Relaxed structures from a DFT study of the reaction H* + H* → H2(g) (recombinative desorption) at the two atoms of one dimer (Ge-H and Ge-H) on H-covered Ge0.875Sn0.125(001)-2×1, strained to the lattice of Ge (−1.9%)

They can include metastable forms and reference structures, such as a clean host or a free molecule. Learned potentials proposed many of the starting structures, and made any amorphous part.

A slab (Ge99H48Sn13), relaxed in r2SCAN+rVV10 with the first 64 atoms held:
160
Lattice="16.001 0 0 0 16.001 0 0 0 25" pbc="T T F"
H 14.001 0.708 6
H 14.001 3.292 6
H 14.001 4.708 6
H 14.001 7.292 6
H 2 0.843 6.119
H 6 0.843 6.119
H 10.001 0.843 6.119
H 2 3.157 6.119
H 6 3.157 6.119
H 10.001 3.157 6.119
H 2 4.844 6.119
H 6 4.844 6.119
H 10.001 4.844 6.119
H 2 7.157 6.119
H 6 7.157 6.119
H 10.001 7.157 6.119
H 2 8.844 6.119
H 6 8.844 6.119
H 10.001 8.844 6.119
H 14.001 8.844 6.119
H 2 11.157 6.119
H 6 11.157 6.119
H 10.001 11.157 6.119
H 14.001 11.157 6.119
H 2 12.844 6.119
H 6 12.844 6.119
H 10.001 12.844 6.119
H 14.001 12.844 6.119
H 2 15.158 6.119
H 6 15.158 6.119
H 10.001 15.158 6.119
H 14.001 15.158 6.119
Ge 2 2 7.136
Ge 6 2 7.136
Ge 10.001 2 7.136
Sn 14.001 2 7.136
Ge 2 6 7.136
Ge 6 6 7.136
Ge 10.001 6 7.136
Sn 14.001 6 7.136
Ge 2 10.001 7.136
Ge 6 10.001 7.136
Ge 10.001 10.001 7.136
Ge 14.001 10.001 7.136
Ge 2 14.001 7.136
Ge 6 14.001 7.136
Ge 10.001 14.001 7.136
Ge 14.001 14.001 7.136
Ge 0 2 8.596
Sn 4 2 8.596
Ge 8.001 2 8.596
Ge 12.001 2 8.596
Sn 0 6 8.596
Ge 4 6 8.596
Ge 8.001 6 8.596
Ge 12.001 6 8.596
Ge 0 10.001 8.596
Ge 4 10.001 8.596
Ge 8.001 10.001 8.596
Ge 12.001 10.001 8.596
Ge 0 14.001 8.596
Ge 4 14.001 8.596
Ge 8.001 14.001 8.596
Ge 12.001 14.001 8.596
Ge 8.008 0.003 10.036
Ge 12.024 0.001 10.032
Ge 7.873 4.007 9.987
Ge 12.082 3.992 9.988
Ge 3.998 7.997 10.011
Ge 11.964 8.007 9.984
Ge 4.026 12.006 9.998
Ge 8.002 12.006 10.001
Ge 12.042 11.997 10.025
Ge 15.988 12 10.017
Ge 15.941 15.998 10.018
Ge 15.993 3.899 10.116
Ge 3.987 4.098 10.111
Ge 0.086 8.107 10.072
Sn 7.969 7.99 10.197
Sn 4.044 15.903 10.28
Ge 2.047 8.029 11.45
Ge 2.01 12.006 11.387
Ge 10.021 11.99 11.379
Ge 10.021 15.975 11.398
Ge 13.992 3.862 11.524
Ge 1.981 4.001 11.469
Sn 9.985 4.018 11.47
Ge 14.019 12.037 11.531
Ge 6.022 12.083 11.473
Ge 1.826 15.982 11.536
Ge 13.987 15.993 11.538
Ge 5.962 4.022 11.566
Ge 5.834 7.928 11.637
Ge 10.136 8.031 11.566
Sn 14.002 8.102 11.574
Ge 6.179 15.989 11.716
Ge 1.936 2.008 12.848
Ge 1.952 6.015 12.825
Ge 2.023 10.034 12.821
Ge 1.948 13.959 12.841
Ge 10.019 13.975 12.755
Ge 10.011 1.883 12.886
Ge 10.116 10.063 12.854
Ge 5.936 2.038 13.042
Ge 10.063 6.091 12.993
Ge 14.009 14.008 12.987
Ge 13.967 1.946 13.056
Ge 5.885 5.967 13.097
Sn 6.013 10.051 13.142
Ge 14.028 10.164 13.14
Ge 6.068 13.962 13.096
Sn 13.987 5.881 13.184
Ge 3.858 2.043 14.337
Ge 3.898 13.922 14.338
Ge 11.919 13.997 14.293
Ge 0.058 2.027 14.396
Ge 11.892 1.966 14.42
Ge 3.81 6.008 14.389
Ge 0.14 10.034 14.381
Ge 8.188 13.929 14.374
Ge 0.055 13.973 14.378
Ge 0.193 5.986 14.508
Ge 3.797 10.029 14.504
Ge 8.283 10.05 14.461
Ge 11.964 10.07 14.451
Sn 8.037 1.952 14.601
Ge 11.847 5.994 14.631
Sn 8.036 6.084 14.637
Ge 3.264 4 15.647
Ge 0.785 3.967 15.724
Ge 0.734 8.038 15.691
Ge 3.214 7.996 15.692
Ge 0.698 12.018 15.692
Ge 3.182 12.029 15.711
Ge 8.872 12.032 15.699
Ge 11.347 12.073 15.683
Ge 11.327 15.931 15.658
Ge 0.581 15.994 15.656
Ge 11.295 3.931 15.796
Ge 11.358 8.092 15.789
Ge 8.838 15.794 15.79
Sn 3.248 15.981 15.804
Ge 8.877 8.202 15.894
Ge 8.83 3.99 15.984
H 15.919 15.98 17.044
H 3.873 3.968 17.059
H 3.777 7.958 17.122
H 0.172 8.083 17.121
H 0.131 11.986 17.122
H 3.741 12.102 17.141
H 8.297 12.056 17.124
H 11.933 12.165 17.101
H 11.934 15.845 17.07
H 11.937 3.841 17.192
H 0.26 3.96 17.17
H 11.957 8.175 17.204
H 8.379 15.591 17.243
H 8.381 8.403 17.335
H 3.864 15.986 17.411
H 8.378 3.966 17.451
